Relaxed structures from a DFT study of an O vacancy in a stack of amorphous Al2O3 between TaN(001) electrodes with 4.8 more O per nm²

They can include metastable forms and reference structures, such as a clean host or a free molecule. Learned potentials proposed many of the starting structures, and made any amorphous part.

A periodic cell (Al74N65O122Ta65), relaxed in r2SCAN:
326
Lattice="11.2093 0 0 0 11.2093 0 0.498 0.6534 28.3626" pbc="T T T"
N 9.954 8.841 0.034
N 3.149 9.585 0.032
N 0.657 0.157 0.071
Ta 2.854 0.519 0.146
N 9.165 1.924 0.13
N 2.242 2.744 0.068
N 6.607 3.598 0.148
N 10.837 4.499 0.066
N 3.939 5.34 0.054
N 5.604 7.887 0.082
Ta 7.803 8.248 0.059
Ta 5.249 10.173 0.118
Ta 0.975 9.161 0.156
N 7.419 10.51 0.212
Ta 9.679 11.007 0.209
Ta 4.329 3.232 0.321
Ta 8.259 6.268 1.969
N 0.267 2.326 2.133
N 1.674 4.997 2.096
Ta 1.272 7.211 2.106
Ta 0.352 0.217 2.207
Ta 4.893 0.876 2.193
N 7.064 1.53 2.235
Ta 2.377 2.87 2.226
N 8.751 4.061 2.166
N 6.051 5.768 2.2
N 3.531 7.413 2.223
Ta 5.819 7.861 2.248
Ta 10.059 8.747 2.178
Ta 2.933 9.528 2.176
N 2.636 0.596 2.317
Ta 9.277 1.878 2.312
Ta 6.663 3.76 2.333
Ta 10.835 4.356 2.293
Ta 3.831 5.209 2.258
N 10.419 6.582 2.274
N 7.928 8.445 2.314
N 5.096 9.883 2.317
N 4.59 3.059 2.402
N 0.849 9.345 2.448
Ta 7.223 10.534 2.363
N 9.412 10.863 2.36
N 8.38 6.247 4.211
Ta 11.172 2.3 4.341
Ta 1.918 4.801 4.316
N 1.347 6.938 4.319
N 8.941 2.035 4.448
Ta 8.604 4.183 4.447
N 4.045 5.462 4.447
N 10.021 8.857 4.435
N 3.245 9.654 4.367
N 0.547 0.104 4.493
Ta 2.649 0.456 4.475
N 4.741 1.037 4.499
Ta 6.915 1.277 4.476
N 2.139 2.592 4.454
Ta 4.239 3.268 4.525
N 6.463 3.486 4.467
N 10.848 4.505 4.499
Ta 6.223 5.748 4.489
Ta 3.376 7.564 4.491
N 5.609 7.912 4.541
Ta 7.787 8.228 4.49
Ta 5.397 10.115 4.464
N 7.606 10.367 4.484
Ta 9.619 11.112 4.476
Ta 10.463 6.689 4.633
Ta 1.045 9.159 4.618
N 1.809 5.039 6.519
Ta 8.147 6.178 6.533
Ta 2.883 9.571 6.55
N 7.064 1.572 6.596
Ta 9.239 1.801 6.583
N 0.131 2.42 6.574
Ta 2.264 2.906 6.641
N 4.43 2.969 6.619
Ta 6.445 3.748 6.587
N 8.675 4.004 6.65
Ta 3.997 5.186 6.646
Ta 1.203 7.122 6.581
Ta 10.023 8.628 6.618
Ta 7.213 10.53 6.586
N 9.426 10.789 6.629
Ta 0.354 0.286 6.734
N 2.629 0.599 6.69
N 3.467 7.416 6.662
N 5.03 10.025 6.666
Ta 4.955 0.906 6.797
Ta 10.911 4.472 6.767
N 6.037 5.854 6.8
N 7.824 8.376 6.761
N 0.79 9.322 6.85
N 10.282 6.511 6.866
Ta 5.643 8.003 6.86
Ta 6.794 1.406 8.756
N 9.069 1.889 8.756
N 2.184 2.74 8.836
Ta 4.357 3.237 8.768
N 6.536 3.605 8.784
Ta 1.608 4.838 8.76
N 3.956 5.351 8.816
N 8.16 6.184 8.813
N 1.315 7.046 8.778
N 9.935 8.77 8.815
N 2.981 9.612 8.757
N 7.368 10.527 8.76
Ta 9.657 11.052 8.755
Ta 2.457 0.625 8.929
Ta 11.273 2.294 8.923
Ta 8.708 4.024 8.916
N 10.745 4.441 8.948
Ta 3.595 7.506 8.927
Ta 5.203 9.927 8.909
N 0.478 11.31 8.948
N 4.655 0.943 8.95
Ta 7.67 8.417 9.049
Ta 10.398 6.64 9.084
N 5.685 7.759 9.144
Ta 0.863 9.086 9.127
Ta 6.074 5.617 9.334
O 6.574 1.332 10.772
O 11.252 2.29 10.82
O 4.163 2.961 10.813
O 8.683 3.886 10.795
O 3.343 7.369 10.76
O 2.728 0.697 10.87
O 1.743 4.868 10.893
O 7.958 8.742 10.888
O 0.838 9.193 10.928
O 4.941 10.272 10.925
O 9.664 11.14 10.871
Al 4.672 1.041 10.962
O 10.508 6.43 10.952
O 6.137 5.311 11.137
Al 2.844 3.721 11.749
Al 8.867 9.875 11.827
Al 10.628 1.065 11.867
Al 0.631 5.855 11.914
Al 7.688 1.598 12.107
Al 9.584 3.877 12.288
Al 3.262 6.801 12.384
Al 4.247 9.581 12.389
O 9.354 2.122 12.622
Al 2.443 0.733 12.744
O 4.393 1.004 12.749
Al 6.69 4.701 12.738
O 1.505 7.205 12.729
Al 0.923 9.105 12.713
O 3.452 5.07 12.841
O 10.163 9.206 12.82
O 2.591 9.966 12.796
O 7.896 11.117 12.769
O 2.084 2.62 12.916
O 6.612 2.844 12.861
O 11.163 4.509 12.943
O 0.568 0.311 12.997
O 4.515 7.875 12.955
O 8.435 4.865 13.186
O 7.027 7.033 13.216
Al 5.438 1.93 13.844
Al 6.032 8.301 13.888
Al 8.435 6.424 14.004
O 5.171 9.944 13.96
O 5.735 4.887 14.239
Al 0.759 3.555 14.284
Al 3.968 4.554 14.502
O 10.021 7.087 14.459
O 7.885 9.128 14.537
Al 7.915 10.985 14.545
Al 9.942 8.981 14.579
O 0.599 9.273 14.656
O 2.66 0.43 14.767
O 6.626 1.021 14.838
O 4.258 2.757 14.835
Al 0.423 11.465 14.877
O 9.719 11.053 14.966
O 0.766 2.007 15.082
O 2.261 4.128 15.177
Al 3.895 10.395 15.155
Al 2.617 2.162 15.484
O 10.639 4.223 15.562
Al 6.034 6.005 15.579
O 4.002 6.11 15.597
O 7.814 6.234 15.618
Al 10.776 5.98 15.664
O 5.825 7.883 15.661
O 1.256 6.522 15.793
O 3.15 8.872 15.783
Al 1.478 8.317 15.876
Al 7.667 8.787 16.316
O 9.585 9.021 16.472
Al 6.316 0.71 16.571
Al 2.55 5.338 16.636
Al 4.245 7.748 16.643
O 7.638 10.662 16.556
O 4.778 11.033 16.595
O 0.36 11.133 16.688
Al 9.707 11.028 16.896
Al 9.743 3.453 16.96
O 8.128 4.076 17.081
O 9.639 1.706 17.247
O 9.925 6.332 17.168
O 2.538 1.874 17.252
O 3.965 4.255 17.35
O 6.09 5.485 17.275
Al 8.083 5.917 17.47
O 0.839 8.387 17.527
O 6.28 2.053 17.562
O 7.582 7.708 17.685
Al 10.328 7.948 17.709
Al 6.534 3.71 17.822
O 1.54 4.326 17.776
Al 1.537 0.504 17.897
O 3.152 6.842 17.873
O 4.957 8.794 17.996
Al 4.292 10.448 18.262
Al 2.969 3.26 18.418
O 2.595 10.445 18.363
O 10.208 3.893 18.686
Al 4.668 5.37 18.667
O 9.586 10.926 18.758
Al 1.84 7.68 18.856
Al 6.345 8.095 18.876
Al 9.998 1.474 18.989
Al 0.5 4.732 19.073
O 0.559 1.321 19.239
O 8.082 5.503 19.279
O 0.59 6.449 19.337
O 9.871 8.244 19.316
O 5.843 4.149 19.397
O 5.597 6.706 19.574
O 7.257 9.347 19.64
O 5.094 11.193 19.649
O 3.319 4.679 19.702
O 3.091 2.03 19.879
Al 9.011 9.701 20.003
Al 9.025 4.259 20.177
O 9.207 2.33 20.363
O 1.558 8.442 20.428
O 0.964 3.821 20.548
Al 6.608 5.488 20.511
Al 1.45 2.107 20.564
Al 11.036 7.666 20.585
Al 6.453 10.562 20.717
Al 4.373 1.183 20.985
O 8.18 11.001 21.07
O 10.079 5.319 21.274
O 7.606 4.276 21.409
Al 3.674 4.378 21.369
O 10.004 9.058 21.472
Al 8.715 1.301 21.718
O 4.996 5.504 21.719
O 5.928 0.71 21.817
O 7.709 6.87 21.788
O 5.869 9.204 21.808
Al 0.627 4.94 21.996
O 3.539 11.094 21.99
O 4.241 2.822 22.067
O 0.587 6.852 22.07
O 1.395 1.462 22.178
Al 1.743 8.225 22.3
O 10.165 0.635 22.528
O 2.411 5.01 22.547
O 3.521 8.182 22.536
Al 9.094 6.114 22.576
Al 6.919 8.1 22.734
O 1.082 9.883 22.652
Al 10.528 10.105 22.737
Al 4.463 9.758 22.794
O 7.708 2.091 22.948
Al 4.31 6.63 22.871
O 11.186 3.589 23.008
Al 2.115 11.248 23.026
Al 7.461 3.813 23.079
Al 11.196 1.874 23.325
Al 6.51 0.798 23.504
O 8.787 4.766 23.72
O 5.81 7.141 23.706
Al 4.549 3.058 23.807
O 9.818 7.186 23.833
O 7.813 8.856 24.015
O 5.997 4.153 24.074
O 5.622 10.368 24.055
O 1.611 7.855 24.306
O 5.149 1.548 24.418
O 3.947 5.752 24.395
O 3.198 10.314 24.363
O 1.091 0.832 24.541
O 10.351 9.808 24.481
O 9.966 2.315 24.62
O 2.95 3.239 24.621
Al 10.253 4.1 24.6
Al 2.343 4.976 24.557
O 0.518 5.28 24.6
Al 11.352 6.972 24.729
O 7.8 11.447 24.655
Al 5.671 5.791 24.857
Al 9.246 8.439 25.066
Al 7.018 9.954 25.267
Al 4.52 11.322 25.337
Al 2.5 8.947 25.367
Al 8.87 1.321 25.536
Al 2.093 2.027 25.595
Al 11.32 10.785 25.589
O 9.563 4.512 26.245
O 10.572 7.602 26.19
O 2.341 5.415 26.337
O 3.798 8.281 26.326
O 3.314 1.042 26.362
O 0.824 2.845 26.421
O 6.393 6.139 26.359
O 8.193 9.116 26.389
O 1.366 9.868 26.373
O 7.718 2.163 26.513
O 5.763 10.663 26.453
O 10.09 11.626 26.483
Ta 9.29 4.649 28.025
Ta 2.325 5.578 28.136
N 8.704 6.725 28.064
Ta 6.679 6.403 28.226
Ta 3.966 8.109 28.201
N 5.37 1.797 28.285
Ta 7.406 2.065 28.345
Ta 0.581 2.945 28.302
Ta 10.697 7.354 28.274
N 1.789 7.64 28.326

A periodic cell (Al74N65O122Ta65), relaxed in r2SCAN:
326
Lattice="11.2093 0 0 0 11.2093 0 0.498 0.6534 28.3626" pbc="T T T"
Ta 7.823 8.259 0.02
N 9.937 8.849 0.006
N 0.646 0.136 0.086
Ta 2.846 0.552 0.097
N 9.138 1.964 0.113
N 2.313 2.747 0.101
N 6.612 3.619 0.095
N 10.8 4.488 0.073
N 3.948 5.319 0.101
N 5.611 7.931 0.076
N 3.12 9.583 0.117
Ta 5.248 10.16 0.116
Ta 0.953 9.126 0.152
N 7.414 10.51 0.196
Ta 9.655 11.021 0.203
N 4.527 3.099 2.045
Ta 8.239 6.247 1.976
Ta 4.885 0.917 2.141
N 0.261 2.369 2.08
N 1.688 4.984 2.127
Ta 1.274 7.216 2.088
Ta 10.073 8.763 2.144
Ta 0.343 0.242 2.218
N 2.64 0.597 2.205
N 7.042 1.525 2.242
N 8.661 4.063 2.241
N 3.517 7.403 2.173
Ta 5.751 7.929 2.243
Ta 9.258 1.903 2.303
Ta 2.38 2.863 2.279
Ta 6.527 3.799 2.276
Ta 10.807 4.376 2.261
Ta 3.855 5.213 2.295
N 6.007 5.85 2.285
N 10.4 6.587 2.268
N 7.913 8.425 2.265
Ta 2.929 9.478 2.273
N 5.056 9.949 2.332
Ta 7.212 10.511 2.346
N 0.846 9.366 2.447
N 9.413 10.869 2.37
N 8.317 6.322 4.228
Ta 2.636 0.741 4.293
Ta 11.167 2.273 4.293
Ta 4.232 3.234 4.263
N 1.325 6.95 4.302
N 4.761 1.066 4.448
N 6.432 3.476 4.415
N 10.776 4.473 4.4
Ta 1.862 4.852 4.364
Ta 3.37 7.607 4.432
Ta 7.66 8.309 4.413
N 9.974 8.823 4.439
N 3.164 9.825 4.42
Ta 6.923 1.295 4.471
N 8.958 2.047 4.471
Ta 8.53 4.229 4.55
N 3.977 5.449 4.492
Ta 6.178 5.749 4.545
Ta 5.354 10.143 4.469
N 7.603 10.421 4.467
Ta 9.642 11.1 4.486
N 0.588 11.306 4.501
N 2.072 2.758 4.571
Ta 10.429 6.674 4.616
N 5.541 7.918 4.559
Ta 1.017 9.129 4.636
N 11.249 2.495 6.542
N 4.312 3.073 6.477
Ta 8.131 6.201 6.549
N 7.05 1.545 6.588
Ta 9.248 1.769 6.63
Ta 6.419 3.718 6.588
Ta 10.815 4.642 6.574
N 1.805 4.984 6.589
Ta 1.182 7.101 6.59
Ta 10.035 8.722 6.617
Ta 2.897 9.576 6.561
Ta 7.168 10.505 6.566
N 9.392 10.801 6.62
Ta 0.352 0.29 6.72
N 2.604 0.611 6.652
N 8.648 3.997 6.715
Ta 4.053 5.206 6.668
N 3.424 7.435 6.664
N 7.814 8.378 6.728
N 4.99 10.138 6.669
Ta 4.868 1.052 6.79
Ta 2.151 2.806 6.809
N 6.054 5.886 6.827
N 10.236 6.652 6.896
Ta 5.587 8.06 6.858
N 0.816 9.328 6.854
N 7.336 10.555 8.73
Ta 6.805 1.454 8.755
N 9.076 1.912 8.761
Ta 4.316 3.221 8.776
N 6.465 3.627 8.815
N 10.773 4.526 8.753
Ta 1.719 4.777 8.798
N 3.967 5.379 8.826
N 8.157 6.232 8.82
N 1.306 7.035 8.762
N 9.909 8.82 8.818
N 2.967 9.649 8.761
Ta 9.654 11.048 8.75
Ta 2.455 0.698 8.944
Ta 11.315 2.403 8.913
Ta 8.584 4.032 8.913
Ta 3.56 7.554 8.933
Ta 5.173 9.942 8.906
N 0.478 11.369 8.934
N 4.666 0.958 8.965
N 2.218 2.757 9.046
Ta 10.415 6.737 9.111
Ta 7.638 8.447 9.053
Ta 0.855 9.121 9.14
N 5.66 7.787 9.153
Ta 6.105 5.671 9.349
O 6.608 1.34 10.765
O 11.228 2.356 10.817
O 8.778 3.958 10.76
O 3.327 7.381 10.765
O 2.751 0.698 10.896
O 4.219 2.974 10.853
O 1.772 4.875 10.898
O 7.954 8.774 10.882
O 0.844 9.216 10.938
O 4.958 10.283 10.924
O 9.678 11.155 10.869
Al 4.684 1.061 10.977
O 10.534 6.428 10.953
O 6.167 5.337 11.144
Al 10.646 1.092 11.849
Al 2.882 3.724 11.768
Al 8.886 9.89 11.831
Al 0.659 5.865 11.928
Al 7.694 1.589 12.127
Al 9.619 3.882 12.287
Al 3.282 6.819 12.393
Al 4.272 9.602 12.399
O 9.357 2.134 12.608
O 1.522 7.217 12.736
Al 0.942 9.116 12.724
Al 2.461 0.737 12.754
O 4.423 1 12.764
Al 6.706 4.728 12.755
O 10.176 9.205 12.818
O 2.61 9.968 12.806
O 7.909 11.116 12.78
O 2.105 2.627 12.922
O 6.629 2.855 12.86
O 11.192 4.518 12.947
O 3.468 5.087 12.852
O 4.547 7.887 12.94
O 0.579 0.327 12.989
O 8.459 4.863 13.18
O 7.043 7.012 13.216
Al 5.459 1.943 13.855
Al 6.057 8.296 13.891
Al 8.458 6.419 14.009
O 5.195 9.944 13.972
Al 0.78 3.561 14.296
O 5.749 4.886 14.251
Al 3.981 4.561 14.515
O 10.043 7.084 14.456
O 7.898 9.117 14.532
Al 9.959 8.979 14.58
Al 7.925 10.978 14.558
O 0.616 9.275 14.654
O 2.679 0.434 14.77
O 6.646 1.029 14.844
O 4.273 2.763 14.841
Al 0.437 11.47 14.877
O 9.735 11.046 14.965
O 0.784 2.009 15.085
O 2.279 4.132 15.186
Al 3.915 10.397 15.167
Al 2.635 2.164 15.497
O 10.657 4.222 15.561
Al 6.053 6.001 15.593
O 4.02 6.111 15.604
O 7.833 6.231 15.619
Al 10.797 5.979 15.668
O 5.843 7.876 15.66
O 1.274 6.525 15.794
O 3.169 8.871 15.782
Al 1.496 8.321 15.883
Al 7.682 8.778 16.316
O 9.603 9.015 16.47
O 7.65 10.654 16.546
Al 6.334 0.71 16.579
Al 4.261 7.746 16.648
O 4.796 11.034 16.604
Al 2.571 5.341 16.654
O 0.382 11.129 16.684
Al 9.73 11.018 16.897
Al 9.761 3.443 16.961
O 8.149 4.071 17.076
O 9.659 1.694 17.248
O 9.944 6.332 17.167
O 2.556 1.873 17.26
O 6.112 5.475 17.28
O 3.98 4.256 17.363
Al 8.104 5.912 17.474
O 0.856 8.389 17.533
O 6.304 2.051 17.57
O 7.6 7.703 17.684
Al 10.347 7.945 17.714
Al 6.563 3.707 17.836
O 1.56 4.324 17.781
Al 1.56 0.497 17.9
O 3.163 6.842 17.872
O 4.979 8.788 17.995
Al 4.315 10.441 18.276
Al 2.99 3.258 18.438
O 2.616 10.434 18.358
O 10.221 3.894 18.678
Al 4.691 5.354 18.687
O 9.602 10.905 18.754
Al 1.862 7.676 18.862
Al 6.362 8.08 18.878
Al 10.016 1.45 18.991
Al 0.512 4.728 19.07
O 0.577 1.303 19.238
O 8.1 5.506 19.274
O 0.611 6.444 19.335
O 9.894 8.23 19.321
O 5.869 4.143 19.408
O 5.61 6.696 19.573
O 3.347 4.662 19.726
O 7.271 9.319 19.656
O 5.118 11.167 19.669
O 3.113 2.01 19.883
Al 9.024 9.68 20.01
Al 9.041 4.253 20.166
O 9.23 2.313 20.357
O 1.601 8.417 20.444
O 0.97 3.803 20.531
Al 6.626 5.497 20.533
Al 1.471 2.095 20.561
Al 11.061 7.646 20.596
Al 6.469 10.519 20.747
Al 4.395 1.179 21.009
O 8.198 10.984 21.065
O 10.097 5.328 21.255
O 7.636 4.258 21.382
Al 3.705 4.385 21.406
O 10.024 9.033 21.475
Al 8.729 1.285 21.711
O 5.017 5.528 21.742
O 5.945 0.676 21.833
O 7.688 6.839 21.806
O 5.898 9.151 21.851
Al 0.643 4.917 21.983
O 3.56 11.063 21.987
O 4.267 2.814 22.09
O 0.613 6.831 22.077
O 1.408 1.433 22.168
Al 1.793 8.18 22.313
O 10.178 0.607 22.524
O 2.397 4.953 22.554
Al 9.097 6.096 22.562
O 3.57 8.137 22.615
O 1.108 9.847 22.657
Al 10.554 10.079 22.734
Al 6.903 8.021 22.826
Al 4.484 9.73 22.8
O 7.733 2.079 22.943
O 11.178 3.557 22.967
Al 4.436 6.603 23.002
Al 2.132 11.223 23.01
Al 7.461 3.809 23.051
Al 11.21 1.847 23.304
Al 6.517 0.807 23.511
O 8.81 4.741 23.687
O 9.818 7.172 23.825
Al 4.572 3.076 23.861
O 5.887 7.052 23.901
O 6.024 4.144 24.004
O 7.835 8.867 24.017
O 5.622 10.354 24.07
O 1.603 7.836 24.315
O 5.149 1.533 24.427
O 3.933 5.706 24.433
O 3.193 10.32 24.368
O 1.085 0.808 24.534
Al 10.261 4.078 24.538
Al 2.338 4.936 24.535
O 10.362 9.794 24.481
O 9.997 2.296 24.617
O 2.901 3.192 24.571
O 0.513 5.249 24.577
Al 11.352 6.942 24.711
O 7.796 11.445 24.666
Al 9.252 8.429 25.05
Al 5.607 5.575 25.209
Al 2.477 8.956 25.34
Al 7.016 9.946 25.259
Al 4.525 11.31 25.325
Al 8.878 1.318 25.516
Al 2.09 2 25.561
Al 11.314 10.781 25.584
O 9.58 4.508 26.19
O 10.579 7.58 26.184
O 5.006 4.156 26.341
O 2.286 5.41 26.347
O 3.784 8.315 26.312
O 3.299 1.015 26.363
O 0.858 2.821 26.439
O 8.216 9.134 26.384
O 1.356 9.861 26.375
O 7.741 2.167 26.507
O 5.753 10.65 26.461
O 10.088 11.627 26.484
Ta 9.264 4.679 27.942
N 8.689 6.738 28.025
Ta 4.879 3.841 28.117
Ta 2.32 5.616 28.129
Ta 3.979 8.098 28.149
N 5.388 1.76 28.245
Ta 10.682 7.352 28.25
Ta 7.44 2.089 28.335
Ta 0.526 2.889 28.292
N 1.775 7.633 28.302
Ta 6.703 6.442 28.355

A periodic cell (Al74N65O123Ta65), relaxed in r2SCAN:
327
Lattice="11.2093 0 0 0 11.2093 0 0.498 0.6534 28.3626" pbc="T T T"
N 9.96 8.862 0.028
N 0.664 0.156 0.089
Ta 2.857 0.586 0.098
N 9.153 1.96 0.121
N 2.34 2.768 0.097
N 6.614 3.658 0.123
N 10.828 4.506 0.068
N 3.956 5.346 0.086
N 5.618 7.933 0.098
Ta 7.831 8.274 0.051
N 3.145 9.625 0.116
Ta 5.27 10.181 0.113
Ta 0.992 9.137 0.157
N 7.436 10.536 0.21
Ta 9.686 11.03 0.212
N 4.551 3.129 2.018
Ta 8.314 6.301 1.975
Ta 4.889 0.945 2.125
N 0.289 2.376 2.088
N 1.716 4.985 2.102
Ta 1.297 7.221 2.099
Ta 0.359 0.252 2.209
N 2.653 0.602 2.219
N 7.061 1.532 2.247
N 8.692 4.089 2.223
N 6.087 5.854 2.195
N 3.558 7.426 2.194
Ta 10.085 8.794 2.168
Ta 9.285 1.921 2.307
Ta 2.415 2.858 2.276
Ta 6.548 3.796 2.338
Ta 10.825 4.387 2.271
Ta 3.887 5.254 2.295
N 10.448 6.615 2.305
Ta 5.811 7.96 2.251
N 7.957 8.448 2.314
Ta 2.958 9.494 2.276
N 5.085 9.974 2.322
N 0.871 9.38 2.448
Ta 7.247 10.519 2.363
N 9.434 10.902 2.393
Ta 4.272 3.251 4.243
N 8.338 6.338 4.236
Ta 2.656 0.754 4.317
Ta 11.19 2.316 4.308
Ta 1.913 4.879 4.312
N 1.335 6.96 4.325
N 4.784 1.074 4.442
Ta 3.386 7.612 4.443
N 10.017 8.851 4.446
N 3.199 9.832 4.419
N 0.611 0.124 4.49
Ta 6.937 1.3 4.486
N 8.973 2.064 4.459
N 6.457 3.472 4.472
Ta 8.547 4.25 4.511
N 10.816 4.516 4.46
N 4.021 5.459 4.502
Ta 6.206 5.74 4.487
N 5.575 7.92 4.54
Ta 7.711 8.325 4.469
Ta 5.388 10.149 4.455
N 7.637 10.436 4.483
Ta 9.671 11.129 4.517
N 2.103 2.786 4.55
Ta 1.053 9.147 4.632
Ta 10.444 6.686 4.652
N 4.353 3.075 6.434
N 1.85 5.004 6.534
Ta 8.182 6.203 6.539
N 2.628 0.623 6.647
N 7.068 1.556 6.604
Ta 9.25 1.8 6.609
N 11.32 2.475 6.56
Ta 6.391 3.723 6.63
Ta 1.211 7.123 6.598
Ta 10.054 8.663 6.623
Ta 2.914 9.582 6.563
Ta 7.202 10.515 6.582
N 9.436 10.802 6.647
Ta 0.375 0.321 6.714
N 8.654 4.011 6.682
Ta 10.894 4.542 6.733
Ta 4.051 5.218 6.68
N 3.459 7.442 6.668
N 5.019 10.137 6.663
Ta 4.893 1.041 6.788
Ta 2.253 2.85 6.781
N 6.087 5.878 6.782
Ta 5.624 8.062 6.844
N 7.843 8.384 6.753
N 10.285 6.57 6.915
N 0.824 9.345 6.85
N 7.348 10.556 8.738
Ta 6.783 1.466 8.761
N 9.071 1.907 8.766
Ta 4.337 3.223 8.751
N 6.519 3.65 8.812
Ta 1.62 4.836 8.781
N 3.997 5.385 8.821
N 8.168 6.216 8.827
N 1.327 7.052 8.782
N 9.932 8.812 8.822
N 2.977 9.643 8.759
Ta 9.652 11.066 8.758
Ta 2.456 0.713 8.938
Ta 11.282 2.34 8.944
Ta 8.691 4.043 8.917
N 10.742 4.485 8.919
Ta 3.589 7.536 8.939
Ta 5.178 9.94 8.9
N 0.478 11.345 8.931
N 4.653 0.958 8.956
N 2.175 2.792 8.986
Ta 7.669 8.436 9.047
Ta 10.4 6.704 9.117
N 5.684 7.783 9.134
Ta 0.874 9.106 9.134
Ta 6.096 5.659 9.362
O 6.587 1.34 10.767
O 11.223 2.316 10.834
O 4.193 2.974 10.84
O 8.699 3.903 10.793
O 3.342 7.387 10.765
O 2.733 0.706 10.883
O 1.745 4.891 10.904
O 7.957 8.765 10.875
O 0.841 9.217 10.932
O 4.946 10.283 10.917
O 9.662 11.15 10.874
Al 4.669 1.07 10.972
O 10.511 6.45 10.972
O 6.149 5.334 11.154
Al 2.855 3.729 11.749
Al 8.87 9.882 11.835
Al 10.626 1.071 11.878
Al 0.634 5.867 11.935
Al 7.689 1.59 12.117
Al 9.588 3.878 12.295
Al 3.264 6.815 12.392
Al 4.257 9.6 12.392
O 9.349 2.124 12.631
Al 6.692 4.682 12.744
O 1.508 7.222 12.733
Al 0.929 9.12 12.721
Al 2.448 0.736 12.752
O 4.402 0.998 12.757
O 3.448 5.082 12.844
O 10.165 9.208 12.82
O 2.598 9.972 12.798
O 7.896 11.115 12.777
O 2.083 2.626 12.91
O 6.614 2.835 12.867
O 11.164 4.513 12.948
O 4.522 7.887 12.949
O 0.57 0.31 12.998
O 8.432 4.866 13.183
O 7.048 7.066 13.203
Al 5.441 1.925 13.857
Al 6.031 8.302 13.894
Al 8.433 6.428 14
O 5.178 9.948 13.968
O 5.733 4.895 14.229
Al 0.762 3.551 14.287
Al 3.965 4.557 14.502
O 10.024 7.084 14.455
O 7.899 9.133 14.55
Al 9.943 8.976 14.581
Al 7.922 10.985 14.557
O 0.602 9.273 14.657
O 2.67 0.431 14.769
O 6.632 1.02 14.848
O 4.26 2.76 14.835
Al 0.425 11.461 14.884
O 9.726 11.052 14.969
O 0.771 2.002 15.081
O 2.263 4.122 15.177
Al 3.899 10.391 15.167
Al 2.621 2.161 15.493
O 10.637 4.214 15.557
Al 6.035 5.999 15.582
O 3.999 6.102 15.597
O 7.813 6.22 15.609
Al 10.775 5.971 15.661
O 5.82 7.871 15.655
O 1.255 6.516 15.788
O 3.152 8.864 15.782
Al 1.48 8.312 15.879
Al 7.681 8.795 16.326
O 9.596 9.018 16.478
Al 6.32 0.705 16.583
Al 2.551 5.329 16.641
Al 4.245 7.738 16.644
O 7.645 10.662 16.564
O 4.784 11.024 16.604
O 0.369 11.124 16.689
Al 9.717 11.016 16.902
Al 9.74 3.438 16.957
O 8.126 4.063 17.07
O 9.643 1.69 17.249
O 9.924 6.327 17.161
O 2.542 1.863 17.255
O 6.09 5.475 17.27
O 3.962 4.246 17.352
Al 8.083 5.907 17.462
O 0.844 8.377 17.531
O 6.276 2.049 17.568
O 7.583 7.7 17.676
Al 10.335 7.936 17.715
Al 6.535 3.706 17.824
O 1.538 4.312 17.768
Al 1.547 0.49 17.901
O 3.151 6.83 17.872
O 4.962 8.78 17.993
Al 4.301 10.432 18.273
Al 2.972 3.247 18.427
O 2.603 10.427 18.36
O 10.2 3.89 18.674
Al 4.661 5.355 18.676
O 9.589 10.901 18.76
Al 1.845 7.665 18.861
Al 6.347 8.074 18.873
Al 10.002 1.446 18.991
Al 0.497 4.717 19.061
O 0.562 1.295 19.237
O 8.078 5.5 19.264
O 0.593 6.433 19.333
O 9.876 8.223 19.32
O 5.839 4.141 19.395
O 5.591 6.692 19.566
O 3.313 4.651 19.708
O 7.257 9.315 19.651
O 5.103 11.161 19.666
O 3.092 2.001 19.877
Al 9.011 9.674 20.011
Al 9.022 4.251 20.158
O 9.219 2.307 20.358
O 1.572 8.413 20.439
O 0.943 3.791 20.526
Al 6.601 5.481 20.515
Al 1.452 2.085 20.56
Al 11.039 7.635 20.593
Al 6.455 10.513 20.745
Al 4.376 1.164 21.001
O 8.183 10.975 21.07
O 10.074 5.323 21.255
O 7.612 4.243 21.366
Al 3.669 4.359 21.384
O 10.005 9.026 21.478
Al 8.721 1.276 21.709
O 4.979 5.504 21.707
O 5.927 0.667 21.834
O 7.685 6.835 21.798
O 5.882 9.148 21.845
Al 0.615 4.908 21.974
O 3.54 11.057 21.988
O 4.239 2.792 22.073
O 0.592 6.825 22.076
O 1.39 1.431 22.172
Al 1.761 8.184 22.308
O 10.162 0.603 22.535
O 2.368 4.934 22.535
Al 9.085 6.098 22.57
O 3.537 8.145 22.582
O 1.085 9.846 22.66
Al 10.531 10.072 22.742
Al 6.884 8.01 22.813
Al 4.469 9.726 22.799
O 7.722 2.065 22.94
Al 4.379 6.601 22.933
O 11.151 3.559 22.973
Al 7.449 3.793 23.031
Al 2.113 11.218 23.014
Al 11.193 1.849 23.313
Al 6.511 0.788 23.51
O 8.779 4.736 23.689
Al 4.545 3.042 23.834
O 5.836 7.022 23.817
O 9.81 7.16 23.841
O 5.993 4.124 23.958
O 7.808 8.831 24.035
O 5.615 10.34 24.072
O 1.595 7.832 24.322
O 5.141 1.519 24.421
O 3.884 5.716 24.385
O 3.187 10.307 24.368
O 1.075 0.801 24.539
Al 2.309 4.923 24.526
O 10.344 9.785 24.489
O 9.985 2.299 24.631
O 2.888 3.182 24.562
Al 10.232 4.083 24.556
O 0.492 5.244 24.593
Al 11.344 6.941 24.736
O 7.791 11.432 24.671
Al 5.553 5.556 25.069
Al 9.239 8.413 25.071
Al 7.012 9.931 25.267
Al 4.519 11.298 25.326
Al 2.487 8.938 25.353
Al 8.876 1.305 25.525
Al 2.081 1.991 25.563
Al 11.311 10.762 25.59
O 9.55 4.526 26.215
O 10.569 7.583 26.201
O 5.004 4.178 26.312
O 2.29 5.415 26.341
O 6.473 6.359 26.347
O 3.797 8.315 26.337
O 3.301 1.018 26.36
O 0.863 2.833 26.44
O 8.209 9.128 26.401
O 1.366 9.857 26.382
O 7.747 2.174 26.511
O 5.755 10.651 26.463
O 10.096 11.625 26.491
Ta 9.295 4.676 27.986
Ta 4.925 3.851 28.087
Ta 2.327 5.618 28.125
N 8.718 6.75 28.081
N 5.397 1.77 28.22
Ta 6.688 6.495 28.183
Ta 3.946 8.143 28.196
Ta 7.446 2.095 28.338
Ta 0.545 2.938 28.292
Ta 10.712 7.366 28.29
N 1.788 7.64 28.303
